Relaxed structures from a DFT study of one triplet O2 molecule in amorphous Si2N2O

They can include metastable forms, forms that only their symmetry keeps from distorting, and reference structures, such as a clean host or a free molecule. Many lattices were held, and may come from another functional. Learned potentials proposed many of the starting structures, and made any amorphous part.

A cell of the film with one added O2 (44 N, 24 O and 44 Si atoms, net moment 2 μB), relaxed in r2SCAN+rVV10:
112
Lattice="11.0211 -0.1372 0.0608 -0.1372 10.9211 0.0347 0.0607 0.0347 10.7902" pbc="T T T"
N 10.376 7.37 0.24
Si 1.768 1.773 0.312
Si 2.336 8.037 0.415
N 6.643 2.127 0.46
Si 9.255 6.156 0.749
N 3.028 0.748 0.923
Si 5.655 3.519 0.914
N 9.779 4.449 0.938
O 5.841 6.97 0.85
N 3.098 6.55 0.95
Si 6.297 0.574 1.179
O 9.909 9.877 1.219
O 1.229 2.899 1.328
Si 10.697 8.485 1.473
N 1.398 8.79 1.583
Si 0.043 3.87 1.825
O 7.605 0.084 2.019
N 4.543 2.779 2.054
N 8.295 6.759 2.131
N 6.076 4.731 2.186
O 0.946 5.17 2.239
Si 6.589 6.395 2.185
O 5.162 0.183 2.274
Si 3.911 1.226 2.328
Si 2.419 5.855 2.418
O 0.759 0.704 2.839
N 10.564 7.881 3.038
N 10.25 2.826 3.135
Si 4.818 4.047 3.162
O 3.477 4.916 3.181
Si 1.238 8.387 3.254
O 6.052 7.166 3.545
Si 7.613 0.057 3.666
N 2.068 6.968 3.703
Si 9.277 6.999 3.661
Si 10.602 1.262 3.858
N 3.443 0.895 3.963
O 7.732 3.298 3.995
O 9.425 5.403 3.974
Si 1.791 0.448 4.125
Si 9.244 3.803 4.103
N 9.259 0.185 4.243
N 1.529 9.649 4.341
N 6.368 1.039 4.397
N 7.289 9.425 4.464
O 5.241 3.56 4.65
Si 6.021 8.3 4.73
Si 4.868 0.24 4.888
Si 6.588 2.663 4.939
N 4.66 9.394 4.939
N 0.744 1.434 5.12
Si 1.87 6.436 5.349
N 9.194 7.868 5.268
Si 8.777 9.593 5.287
O 9.741 3.509 5.601
O 2.651 5.071 5.748
N 0.217 6.276 5.919
Si 1.639 9.283 5.986
N 5.529 7.377 6.22
N 2.513 7.806 6.188
Si 4.139 8.362 6.248
Si 10.372 7.536 6.526
N 4.928 0.671 6.586
N 6.955 2.744 6.606
Si 10.392 4.678 6.556
O 2.362 10.614 6.563
Si 0.858 2.115 6.689
N 0.152 9.202 6.713
O 8.866 10.088 6.858
N 0.65 3.849 7.042
Si 2.348 4.116 7.055
N 2.535 2.374 7.16
N 8.855 5.092 7.337
Si 5.909 1.715 7.528
Si 3.662 10.718 7.556
Si 7.509 4.022 7.651
Si 10.281 10.249 7.708
N 10.851 1.042 7.778
Si 5.905 6.734 7.814
N 4.095 9.122 7.781
N 6.112 5.04 7.884
O 7.386 7.333 8.14
O 3.303 4.751 8.219
N 10.118 7.198 8.207
N 4.877 2.679 8.511
Si 8.671 6.402 8.486
O 6.85 0.931 8.592
Si 3.281 2.097 8.677
Si 4.819 4.346 8.783
N 3.457 0.434 9.029
N 4.649 6.935 9.134
Si 3.474 8.227 9.069
N 7.989 3.3 9.173
Si 10.54 1.749 9.337
N 10.394 9.604 9.314
Si 0.003 8.1 9.397
O 10.545 3.358 9.491
N 1.739 7.889 9.534
O 7.365 9.411 9.598
Si 7.609 1.764 9.771
O 2.495 2.745 9.927
N 8.593 5.734 10.04
N 9.113 0.988 10.062
Si 9.22 4.124 10.119
N 0.512 1.047 10.412
N 5.032 4.603 10.49
O 7.654 8.847 10.649
N 3.647 9.049 10.59
Si 3.855 10.719 10.593
Si 10.109 10.703 10.621
O 5.499 10.821 10.732
Si 4.689 6.281 10.81

A cell of the film with one added O2 (44 N, 24 O and 44 Si atoms, net moment 2 μB), relaxed in r2SCAN+rVV10:
112
Lattice="11.0211 -0.1372 0.0608 -0.1372 10.9211 0.0347 0.0607 0.0347 10.7902" pbc="T T T"
N 10.384 7.367 0.242
Si 1.759 1.74 0.302
N 6.622 2.127 0.447
Si 2.352 8.094 0.43
Si 9.268 6.145 0.752
O 5.873 6.983 0.824
N 3.054 0.747 0.903
Si 5.643 3.526 0.904
N 9.787 4.434 0.938
N 3.114 6.602 0.972
Si 6.319 0.568 1.167
O 9.855 9.848 1.22
O 1.231 2.871 1.322
Si 10.692 8.484 1.477
N 1.391 8.822 1.594
Si 0.058 3.857 1.825
O 7.622 0.092 2.016
N 4.536 2.792 2.052
N 8.305 6.757 2.129
N 6.079 4.739 2.171
O 0.967 5.15 2.248
Si 6.597 6.402 2.172
O 5.173 0.193 2.253
Si 3.919 1.233 2.317
Si 2.425 5.873 2.424
O 0.763 0.693 2.836
N 10.567 7.88 3.042
N 10.263 2.822 3.143
Si 4.825 4.06 3.155
O 3.499 4.948 3.179
Si 1.235 8.397 3.261
O 6.056 7.167 3.535
Si 7.62 0.061 3.661
N 2.058 6.975 3.708
Si 9.282 6.994 3.662
N 3.449 0.889 3.95
Si 10.609 1.255 3.857
O 7.737 3.297 3.98
O 9.439 5.399 3.97
Si 1.797 0.442 4.122
Si 9.25 3.801 4.103
N 9.265 0.181 4.239
N 6.373 1.042 4.387
N 7.293 9.424 4.45
N 1.531 9.648 4.355
O 5.248 3.567 4.641
Si 6.027 8.299 4.723
Si 4.874 0.239 4.876
Si 6.594 2.669 4.928
N 4.665 9.392 4.933
N 0.748 1.421 5.118
N 9.193 7.864 5.267
Si 8.778 9.588 5.277
Si 1.865 6.437 5.353
O 9.719 3.514 5.611
O 2.641 5.061 5.723
N 0.217 6.274 5.936
Si 1.641 9.28 5.999
N 5.549 7.384 6.223
N 2.52 7.802 6.197
Si 4.149 8.359 6.247
Si 10.366 7.535 6.533
N 4.932 0.679 6.569
N 6.955 2.758 6.597
Si 10.389 4.675 6.565
O 2.367 10.609 6.575
Si 0.858 2.096 6.688
N 0.151 9.199 6.721
O 8.855 10.084 6.845
N 0.651 3.827 7.021
Si 2.352 4.098 7.025
N 2.54 2.358 7.148
N 8.85 5.11 7.346
Si 5.913 1.721 7.513
Si 3.682 10.718 7.546
Si 7.506 4.035 7.65
Si 10.261 10.238 7.705
N 10.851 1.021 7.778
Si 5.91 6.761 7.835
N 4.116 9.125 7.777
N 6.121 5.064 7.891
O 3.323 4.74 8.171
N 10.101 7.22 8.209
O 7.371 7.383 8.226
N 4.886 2.687 8.505
Si 8.659 6.422 8.505
O 6.846 0.917 8.57
Si 3.293 2.089 8.663
Si 4.825 4.356 8.772
N 3.501 0.433 9.023
N 4.628 6.941 9.133
Si 3.48 8.258 9.076
N 7.959 3.301 9.173
O 0.938 5.532 9.246
Si 10.52 1.709 9.338
N 10.328 9.6 9.316
Si -0.012 8.123 9.399
O 10.493 3.306 9.479
N 1.739 8.019 9.548
Si 7.585 1.757 9.758
O 2.47 2.704 9.901
N 8.599 5.726 10.049
N 9.079 0.969 10.061
Si 9.201 4.108 10.124
O 1.459 5.1 10.267
N 0.484 1.014 10.428
N 5.011 4.616 10.486
N 3.693 9.059 10.606
Si 3.91 10.725 10.584
Si 10.06 10.685 10.63
O 5.569 10.777 10.715
Si 4.694 6.304 10.809

A cell of the film with one added O2 (44 N, 24 O and 44 Si atoms, net moment 2 μB), relaxed in r2SCAN+rVV10:
112
Lattice="11.0211 -0.1372 0.0608 -0.1372 10.9211 0.0347 0.0607 0.0347 10.7902" pbc="T T T"
Si 1.78 1.794 0.324
N 10.367 7.408 0.278
Si 2.353 8.084 0.446
N 6.638 2.157 0.472
Si 9.258 6.182 0.798
O 5.898 7.018 0.822
N 3.049 0.768 0.923
Si 5.652 3.562 0.919
N 9.79 4.474 0.966
N 3.134 6.606 0.988
Si 6.325 0.592 1.182
O 9.893 9.912 1.239
O 1.243 2.913 1.348
Si 10.703 8.532 1.497
N 1.406 8.835 1.606
Si 0.067 3.898 1.844
O 7.628 0.098 2.023
N 4.514 2.822 2.019
N 6.049 4.783 2.214
O 0.982 5.199 2.215
Si 6.572 6.458 2.202
N 8.29 6.782 2.19
O 5.185 0.235 2.277
Si 3.921 1.261 2.324
Si 2.44 5.893 2.443
O 0.788 0.728 2.855
N 10.574 7.938 3.059
N 10.281 2.844 3.158
Si 4.796 4.047 3.164
O 3.476 4.944 3.228
Si 1.245 8.427 3.277
O 5.959 7.301 3.488
Si 7.65 0.065 3.669
N 2.065 7 3.726
Si 9.324 7.015 3.686
Si 10.628 1.283 3.871
O 9.619 5.413 3.887
N 3.462 0.932 3.963
O 7.76 3.336 3.994
Si 1.816 0.481 4.144
Si 9.284 3.842 4.106
N 9.293 0.198 4.248
N 6.419 1.041 4.414
N 1.538 9.685 4.37
N 7.325 9.436 4.472
O 5.186 3.409 4.603
Si 6.013 8.372 4.731
Si 4.888 0.295 4.896
Si 6.619 2.669 4.932
N 4.664 9.459 4.96
N 0.763 1.464 5.139
O 7.505 5.895 5.245
O 6.387 5.379 5.25
N 9.267 7.907 5.292
Si 8.812 9.614 5.299
Si 1.886 6.476 5.377
O 9.721 3.589 5.63
O 2.671 5.111 5.773
N 0.244 6.311 5.976
Si 1.653 9.328 6.014
N 2.532 7.851 6.208
N 5.551 7.487 6.272
Si 4.146 8.432 6.277
N 4.941 0.73 6.593
N 6.96 2.809 6.611
Si 10.406 4.722 6.602
Si 10.405 7.574 6.575
O 2.378 10.669 6.572
Si 0.876 2.143 6.71
N 0.186 9.237 6.773
O 8.889 10.122 6.866
N 0.661 3.875 7.058
Si 2.358 4.153 7.075
N 2.553 2.412 7.183
N 8.882 5.135 7.416
Si 5.921 1.772 7.536
Si 3.676 10.781 7.568
Si 7.521 4.07 7.686
Si 10.289 10.283 7.737
N 10.865 1.075 7.801
N 4.084 9.183 7.809
N 6.138 5.12 7.926
Si 5.923 6.825 7.873
O 3.308 4.796 8.24
N 10.13 7.234 8.249
O 7.397 7.43 8.244
N 4.897 2.745 8.522
Si 8.675 6.461 8.548
O 6.856 0.969 8.595
Si 3.305 2.151 8.7
Si 4.832 4.412 8.798
N 3.499 0.492 9.047
Si 3.463 8.276 9.088
N 7.988 3.338 9.201
N 4.643 6.988 9.153
N 10.367 9.636 9.345
Si 10.546 1.783 9.358
Si 0.002 8.139 9.438
O 10.546 3.391 9.511
N 1.738 7.929 9.572
Si 7.607 1.797 9.785
O 2.5 2.781 9.945
N 9.111 1.024 10.078
Si 9.225 4.161 10.147
N 8.59 5.77 10.091
N 0.512 1.074 10.434
N 5.042 4.659 10.504
N 3.654 9.092 10.605
Si 10.097 10.74 10.643
Si 3.898 10.753 10.6
O 5.558 10.803 10.737
Si 4.71 6.338 10.828

A cell of the film with one added O2 (44 N, 24 O and 44 Si atoms, net moment 2 μB), relaxed in r2SCAN+rVV10:
112
Lattice="11.2643 -0.0167 0.0338 -0.0167 10.9049 0.0564 0.0338 0.0564 10.6655" pbc="T T T"
N 0.91 2.772 0.229
Si 6.044 7.46 0.175
N 2.373 8.05 0.32
Si 0.923 8.965 0.339
Si 8.753 5.961 0.459
Si 0.39 1.113 0.574
O 1.78 5.37 0.608
N 7.059 6.252 0.849
N 3.459 3.263 0.993
N 6.492 10.72 0.973
Si 4.972 9.848 1.098
N 1.241 10.529 1.093
Si 1.848 3.846 1.156
Si 6.508 4.699 1.203
Si 1.876 6.806 1.37
O 5.323 8.269 1.407
O 5.696 2.288 1.637
N 0.337 7.687 1.602
O 10.631 1.101 1.853
N 9.622 5.674 1.906
O 7.652 3.946 2.017
Si 6.696 1.055 2.082
O 5.112 4.848 2.14
O 8.226 1.543 2.189
N 3.978 10.635 2.193
Si 4.485 3.111 2.295
Si 2.303 10.437 2.498
O 1.397 3.954 2.737
Si 10.476 6.936 2.744
N 2.877 6.485 2.752
Si 9.443 0.7 2.854
O 8.803 10.1 2.881
Si 8.798 4.57 2.956
Si 4.427 5.987 3.305
O 2.154 9.017 3.33
O 9.16 7.68 3.385
N 6.029 0.726 3.544
N 10.048 3.615 3.505
O 2.373 0.687 3.579
Si 4.156 0.696 3.671
N 4.131 2.526 3.793
Si 0.297 4.395 3.868
Si 2.985 7.779 3.937
N 4.719 7.516 4.015
Si 8.446 8.982 4.017
N 0.074 6.165 4.118
O 7.868 5.117 4.181
N 9.88 0.991 4.5
N 4.938 4.994 4.567
N 6.818 9.148 4.652
Si 10.143 2.621 4.891
Si 6.263 10.78 4.997
Si 4.684 3.404 5.13
Si 6.571 5.06 5.157
N 4.5 10.819 5.241
N 0.38 3.402 5.326
Si 5.771 7.96 5.316
N 9.299 9.39 5.38
N 2.372 7.301 5.462
Si 0.74 6.811 5.673
N 6.308 3.403 5.768
Si 9.17 0.114 5.866
N 6.742 6.622 5.936
N 7.448 0.654 6.048
N 9.015 2.845 6.101
O 3.612 3.241 6.316
Si 7.426 2.344 6.524
N 4.626 8.505 6.542
Si 3.773 10.087 6.576
O 0.874 5.534 6.681
N 0.133 8.086 6.722
Si 9.857 8.812 6.842
O 2.123 9.995 6.783
Si 0.63 3.949 6.926
Si 3.402 7.309 6.869
O 8.915 5.349 7.127
N 3.88 5.765 7.34
Si 7.741 6.492 7.347
N 10.055 10.526 7.367
Si 9.162 3.765 7.517
O 4.237 0.169 7.714
Si 3.292 4.1 7.659
N 8.656 7.937 7.791
Si 1.294 8.931 7.791
N 1.791 3.387 8.076
N 10.682 3.501 8.128
N 7.735 3.038 8.177
N 2.658 8.015 8.279
N 6.687 5.687 8.484
Si 4.954 5.712 8.708
O 6.541 0.207 8.97
N 4.29 4.122 8.992
Si 10.438 10.633 9.032
Si 4.906 0.198 9.149
Si 0.537 2.753 9.18
O 0.513 6.488 9.192
Si 7.266 4.243 9.281
N 0.413 9.387 9.289
Si 8.624 8.394 9.457
N 11.156 1.138 9.604
O 11.13 5.541 9.684
Si 3.553 8.235 9.745
O 4.492 1.58 9.868
N 4.735 6.964 9.869
N 9.032 10.059 9.868
N 7.046 8.605 10.006
O 8.649 4.728 10.089
N 4.34 9.773 10.13
Si 7.332 10.303 10.197
Si 4.598 3.119 10.289
O 9.392 7.312 10.383
N 6.158 3.866 10.507

A cell of the film with one added O2 (44 N, 24 O and 44 Si atoms, net moment 2 μB), relaxed in r2SCAN+rVV10:
112
Lattice="11.2643 -0.0167 0.0338 -0.0167 10.9049 0.0564 0.0338 0.0564 10.6655" pbc="T T T"
O 9.225 2.439 0.128
N 0.915 2.749 0.241
Si 6.054 7.458 0.175
N 2.361 8.031 0.317
Si 0.914 8.949 0.346
Si 8.776 5.974 0.439
Si 0.404 1.089 0.574
O 1.655 5.365 0.559
N 7.085 6.262 0.848
N 3.463 3.307 0.984
N 6.51 10.712 1.005
Si 4.982 9.839 1.114
N 1.246 10.512 1.093
Si 1.831 3.855 1.15
Si 6.528 4.709 1.195
Si 1.842 6.785 1.349
O 5.331 8.258 1.412
O 5.716 2.3 1.637
N 0.324 7.693 1.61
O 10.618 1.058 1.844
N 9.64 5.665 1.892
O 7.697 3.931 1.951
Si 6.694 1.054 2.12
O 5.143 4.851 2.143
N 3.972 10.622 2.199
Si 4.49 3.116 2.286
O 8.204 1.544 2.395
Si 2.3 10.421 2.497
O 1.398 3.97 2.738
N 2.867 6.464 2.723
Si 10.466 6.936 2.749
Si 9.47 0.678 2.905
Si 8.814 4.551 2.933
O 8.832 10.081 2.894
Si 4.42 5.981 3.291
O 2.138 9.003 3.324
O 9.14 7.66 3.396
N 10.062 3.61 3.517
O 2.359 0.674 3.578
N 5.981 0.72 3.556
Si 4.137 0.69 3.679
N 4.112 2.528 3.778
Si 0.303 4.408 3.88
Si 2.966 7.76 3.92
N 4.699 7.513 4
Si 8.438 8.972 4.027
O 7.849 5.1 4.13
N 0.067 6.171 4.128
N 9.943 0.979 4.536
N 4.923 4.994 4.56
N 6.805 9.153 4.652
Si 10.173 2.621 4.911
Si 6.248 10.784 5.008
Si 4.685 3.398 5.113
Si 6.566 5.061 5.126
Si 5.753 7.961 5.302
N 4.48 10.82 5.259
N 0.387 3.441 5.356
N 9.29 9.388 5.387
N 2.36 7.296 5.452
N 6.32 3.401 5.726
Si 0.728 6.82 5.683
Si 9.181 0.114 5.877
N 6.742 6.627 5.896
N 7.457 0.667 6.033
N 9.051 2.835 6.129
O 3.629 3.218 6.313
Si 7.439 2.362 6.505
N 4.614 8.493 6.542
Si 3.766 10.08 6.594
O 0.869 5.573 6.729
N 0.123 8.089 6.732
Si 9.849 8.812 6.847
O 2.121 9.979 6.816
Si 3.388 7.298 6.861
Si 0.621 3.994 6.965
O 8.903 5.367 7.081
N 3.87 5.754 7.322
Si 7.732 6.51 7.315
N 10.055 10.52 7.376
Si 9.167 3.799 7.524
Si 3.295 4.085 7.644
O 4.245 0.157 7.733
N 8.641 7.945 7.784
Si 1.288 8.904 7.81
N 7.707 3.096 8.136
N 1.793 3.382 8.075
N 10.68 3.589 8.2
N 2.643 7.974 8.291
N 6.664 5.724 8.448
Si 4.939 5.72 8.692
O 6.55 0.183 8.989
N 4.298 4.118 8.973
Si 10.458 10.616 9.033
Si 4.916 0.19 9.166
Si 0.547 2.755 9.188
Si 7.241 4.296 9.244
N 0.407 9.354 9.3
Si 8.65 8.383 9.459
N 11.22 1.11 9.58
Si 3.549 8.225 9.752
O 4.515 1.583 9.883
N 4.737 6.96 9.873
N 9.056 10.045 9.88
O 8.645 4.803 10.008
N 7.08 8.598 10.033
N 4.345 9.763 10.145
Si 7.357 10.301 10.222
Si 4.605 3.133 10.28
O 9.468 7.284 10.336
O 8.266 1.872 10.434
N 6.156 3.904 10.49

A cell of the film with one added O2 (44 N, 24 O and 44 Si atoms, net moment 2 μB), relaxed in r2SCAN+rVV10:
112
Lattice="11.2643 -0.0167 0.0338 -0.0167 10.9049 0.0564 0.0338 0.0564 10.6655" pbc="T T T"
N 0.905 2.769 0.237
Si 6.064 7.438 0.172
N 2.37 8.048 0.326
Si 0.919 8.965 0.336
Si 8.783 5.938 0.44
Si 0.384 1.114 0.566
O 1.658 5.38 0.562
N 7.09 6.238 0.838
N 3.445 3.299 0.993
N 6.5 10.703 0.972
Si 4.984 9.821 1.091
N 1.241 10.531 1.076
Si 1.82 3.869 1.153
Si 6.52 4.695 1.209
Si 1.843 6.8 1.353
O 5.343 8.245 1.405
O 5.667 2.271 1.627
N 0.321 7.709 1.596
O 10.626 1.101 1.846
N 9.635 5.675 1.901
O 7.653 3.938 2.031
Si 6.689 1.05 2.073
O 5.121 4.852 2.137
O 8.216 1.551 2.185
N 3.988 10.604 2.185
Si 4.471 3.115 2.296
Si 2.309 10.423 2.468
O 1.381 3.995 2.741
N 2.872 6.477 2.727
Si 10.461 6.961 2.736
Si 9.44 0.723 2.859
O 8.792 10.126 2.892
Si 8.802 4.579 2.956
Si 4.423 5.982 3.298
O 2.146 9.017 3.325
O 9.132 7.697 3.356
O 2.379 0.695 3.524
N 6.023 0.719 3.537
N 10.049 3.631 3.517
Si 4.161 0.682 3.656
N 4.133 2.52 3.796
Si 0.282 4.451 3.877
Si 2.977 7.772 3.922
N 4.71 7.511 4.011
Si 8.438 8.995 4.013
N 0.059 6.214 4.119
O 7.876 5.141 4.174
N 9.892 1.021 4.503
N 4.944 4.988 4.558
N 6.812 9.144 4.656
Si 10.158 2.654 4.915
Si 6.259 10.777 4.994
Si 4.705 3.399 5.129
Si 6.579 5.063 5.149
N 4.493 10.798 5.233
Si 5.767 7.95 5.316
N 0.347 3.53 5.366
N 9.305 9.405 5.367
N 2.372 7.296 5.452
Si 0.729 6.854 5.673
N 6.338 3.405 5.753
Si 9.169 0.129 5.864
N 6.736 6.618 5.935
N 7.444 0.661 6.035
O 1.866 1.339 5.979
N 9.053 2.816 6.155
O 3.656 3.232 6.334
Si 7.44 2.345 6.532
O 0.841 1.188 6.627
N 4.635 8.477 6.559
Si 3.806 10.053 6.585
O 0.866 5.631 6.745
N 0.117 8.115 6.723
Si 9.834 8.824 6.839
O 2.181 9.874 6.815
Si 3.397 7.284 6.87
Si 0.611 4.059 6.984
O 8.896 5.34 7.096
N 3.909 5.747 7.327
Si 7.738 6.488 7.341
N 9.996 10.518 7.386
Si 9.167 3.777 7.549
O 4.26 0.16 7.711
Si 3.307 4.098 7.662
N 8.643 7.936 7.777
Si 1.294 8.869 7.822
N 1.788 3.448 8.092
N 7.734 3.032 8.187
N 10.682 3.634 8.217
N 2.631 7.915 8.311
N 6.701 5.682 8.492
Si 4.969 5.698 8.706
O 6.557 0.18 8.978
N 4.311 4.108 8.991
Si 10.439 10.63 9.033
Si 4.919 0.183 9.153
Si 0.533 2.785 9.192
Si 7.271 4.234 9.292
N 0.413 9.374 9.291
Si 8.657 8.364 9.454
N 11.152 1.15 9.59
Si 3.553 8.201 9.751
O 4.499 1.567 9.877
N 4.746 6.942 9.877
N 9.058 10.03 9.894
N 7.084 8.576 10.022
O 8.673 4.696 10.089
N 4.351 9.745 10.121
Si 7.353 10.277 10.205
Si 4.602 3.112 10.297
O 9.463 7.233 10.3
N 6.166 3.858 10.518

A cell of the film with one added O2 (44 N, 24 O and 44 Si atoms, net moment 2 μB), relaxed in r2SCAN+rVV10:
112
Lattice="11.2643 -0.0167 0.0338 -0.0167 10.9049 0.0564 0.0338 0.0564 10.6655" pbc="T T T"
N 0.899 2.761 0.25
Si 6.054 7.448 0.176
N 2.368 8.031 0.309
Si 0.926 8.958 0.338
Si 8.776 5.949 0.466
Si 0.382 1.105 0.576
O 1.651 5.368 0.57
N 7.079 6.249 0.857
N 3.446 3.298 0.988
N 6.516 10.707 0.968
Si 4.995 9.847 1.07
N 1.27 10.533 1.052
Si 1.819 3.858 1.161
Si 6.521 4.699 1.217
Si 1.855 6.789 1.357
O 5.322 8.267 1.398
O 5.679 2.276 1.62
N 0.337 7.698 1.615
O 10.636 1.06 1.871
N 9.626 5.681 1.928
O 7.657 3.943 2.036
Si 6.696 1.053 2.07
O 8.227 1.551 2.138
N 4.026 10.704 2.13
O 5.128 4.834 2.15
Si 4.478 3.109 2.286
Si 2.366 10.45 2.418
O 1.38 3.965 2.75
N 2.884 6.436 2.729
Si 10.472 6.954 2.76
Si 9.414 0.709 2.857
O 8.741 10.122 2.904
Si 8.796 4.58 2.976
O 2.339 8.994 3.183
Si 4.431 5.948 3.306
O 9.158 7.704 3.399
O 2.397 0.681 3.523
N 6.047 0.743 3.548
N 10.039 3.625 3.537
Si 4.173 0.705 3.648
N 4.138 2.526 3.788
O 0.081 9.747 3.798
Si 0.288 4.407 3.893
Si 3.02 7.749 3.901
N 4.735 7.473 4.01
Si 8.408 8.99 4.03
N 0.066 6.179 4.135
O 7.863 5.128 4.196
N 9.793 1.025 4.512
N 4.941 4.974 4.579
N 6.775 9.152 4.643
O 0.575 10.178 4.834
Si 10.124 2.634 4.927
Si 6.245 10.787 5.002
Si 4.697 3.387 5.138
Si 6.568 5.061 5.176
N 4.479 10.813 5.219
Si 5.76 7.951 5.321
N 0.357 3.438 5.372
N 2.364 7.335 5.435
N 9.204 9.399 5.428
Si 0.737 6.834 5.676
N 6.32 3.405 5.79
Si 9.115 0.131 5.894
N 6.735 6.626 5.95
N 7.404 0.662 6.082
N 9.035 2.817 6.178
O 3.622 3.21 6.32
N 4.613 8.498 6.543
Si 7.422 2.348 6.567
Si 3.788 10.091 6.581
O 0.9 5.581 6.713
N 0.119 8.105 6.725
Si 3.39 7.295 6.859
Si 9.833 8.823 6.856
O 2.156 9.997 6.873
Si 0.621 4.006 6.973
O 8.897 5.342 7.11
N 3.89 5.75 7.32
Si 7.74 6.493 7.354
N 10.036 10.537 7.377
Si 9.165 3.779 7.567
O 4.312 0.186 7.687
Si 3.298 4.081 7.654
N 8.658 7.928 7.805
Si 1.291 8.905 7.819
N 1.79 3.387 8.084
N 7.735 3.038 8.215
N 10.688 3.626 8.22
N 2.63 7.946 8.289
N 6.694 5.687 8.495
Si 4.959 5.703 8.697
O 6.575 0.186 8.98
N 4.303 4.111 8.982
Si 10.445 10.632 9.036
Si 4.937 0.194 9.141
Si 0.531 2.774 9.203
Si 7.268 4.25 9.304
N 0.408 9.372 9.296
Si 8.665 8.363 9.475
N 11.146 1.147 9.601
Si 3.552 8.213 9.738
O 4.516 1.576 9.867
N 4.744 6.952 9.866
N 9.064 10.031 9.892
N 7.088 8.579 10.033
O 8.667 4.715 10.104
N 4.352 9.758 10.104
Si 7.365 10.281 10.207
Si 4.601 3.119 10.291
O 9.468 7.245 10.339
N 6.155 3.878 10.521

A cell of the film with one added O2 (44 N, 24 O and 44 Si atoms, net moment 2 μB), relaxed in r2SCAN+rVV10:
112
Lattice="10.8818 0.0427 0.0285 0.0427 10.5321 -0.1121 0.0285 -0.1121 10.9284" pbc="T T T"
Si 2.843 0.139 0.093
Si 0.705 2.417 0.305
N 9.228 5.299 0.275
Si 7.203 0.103 0.637
O 4.311 2.566 0.616
Si 8.877 3.577 0.584
Si 2.249 5.064 0.654
Si 5.183 6.117 0.757
N 6.848 6.484 1.304
N 4.7 7.698 1.335
N 3.854 5.155 1.375
O 6.762 9.432 1.443
Si 8.547 6.317 1.539
N 9.359 7.919 1.505
N 3.493 10.498 1.541
O 7.328 1.393 1.566
N 1.871 7.972 1.602
O 4.812 2.553 1.732
Si 3.425 8.734 1.811
N 0.867 2.487 1.925
O 1.243 5.428 1.887
Si 6.267 7.978 1.943
N 8.966 3.087 2.303
Si 1.43 6.794 2.745
Si 7.762 2.023 2.988
Si 10.575 2.915 3.011
O 0.081 9.731 2.959
Si 3.772 5.264 3.125
O 8.777 5.792 3.102
Si 10.035 8.446 3.054
Si 3.387 0.244 3.378
N 3.683 9.111 3.494
N 6.589 8.001 3.605
N 5.343 5.415 3.749
N 2.817 6.584 3.701
N 10.918 7.128 3.724
N 2.933 3.992 3.846
O 1.949 0.724 3.891
N 7.25 0.507 3.963
O 10.334 1.639 4.092
N 6.732 2.888 4.079
N 10.882 4.282 4.096
Si 0.431 0.306 4.216
Si 9.968 5.736 4.249
O 8.951 8.877 4.174
Si 7.424 9.373 4.244
N 4.366 1.332 4.336
Si 3.423 7.879 4.604
Si 6.051 1.445 4.75
Si 6.041 6.733 4.676
Si 6.052 4.272 4.82
Si 3.543 2.79 4.893
Si 1.505 4.251 4.89
N 6.911 5.544 5.614
N 4.79 7.425 5.559
N 2.045 2.852 5.724
O 6.846 9.3 5.746
N 0.47 10.292 5.769
N 4.869 3.471 5.877
O 1.282 5.483 6.004
N 9.537 5.861 6.012
N 2.649 8.427 6.002
O 9.178 1.216 6.454
O 8.035 3.493 6.529
N 6.335 1.311 6.623
Si 8.133 5.13 6.731
Si 1.278 9.055 6.687
Si 0.081 6.159 6.918
Si 4.091 8.175 6.896
Si 6.363 10.087 7.043
Si 10.618 0.824 7.102
Si 7.97 2.024 7.123
O 0.325 7.771 7.074
Si 5.052 2.541 7.306
Si 2.078 2.699 7.38
N 4.733 9.717 7.395
N 3.538 1.752 7.595
O 0.632 2.013 7.7
O 6.54 7.167 7.896
O 2.205 4.147 8.116
N 1.954 9.878 8.102
N 7.585 9.651 8.163
Si 3.467 0.156 8.28
O 3.947 7.261 8.253
N 10.257 -0.04 8.542
N 8.013 5.111 8.519
N 10.768 5.541 8.596
N 5.843 3.125 8.7
N 8.09 1.665 8.769
Si 7.395 8.156 8.928
Si 5.328 7.04 9.048
Si 8.683 0.097 9.103
Si 1.351 4.885 9.31
Si 0.761 10.098 9.385
Si 6.664 4.493 9.468
Si 9.271 5.796 9.52
N 8.774 7.473 9.688
O 3.866 0.466 9.823
Si 6.789 2.115 9.774
O 6.037 8.267 9.907
N 5.457 5.63 9.984
N 2.027 6.169 10.306
N 0.31 8.647 10.28
O 6.302 0.705 10.414
O 2.867 8.905 10.518
N 1.339 0.745 10.604
N 1.545 3.738 10.598
N 8.707 10.036 10.632
O 10.025 2.56 10.72
N 7.305 3.436 10.739
Si 1.69 7.778 10.827
Si 9.569 8.522 10.847
